Relaxed surfaces of TeTi2PS (R3m)

Miller indices refer to the conventional cell with roughly a = 3.5 Å, c = 27.0 Å. A slab's termination, or an adsorbate's site, needn't be the most stable one. Unless it was free, the lattice is the bulk crystal's, which may come from another functional.

A (0001) slab (2 P, 2 S, 2 Te and 4 Ti atoms), relaxed in r2SCAN+D3(BJ) with the first 4 atoms held:
10
Lattice="3.5251 0 0 -1.7625 3.0528 0 0 0 29.7437" pbc="T T F"
Ti 0 0 11.995
S 1.763 1.018 13.344
Te 0 2.035 16.4
Ti 0 0 18.258
Te 0 0 7.348
Ti 1.763 1.018 9.214
P 0 2.035 10.554
P 1.763 1.018 19.608
Ti 0 2.035 21.064
S 0 0 22.403
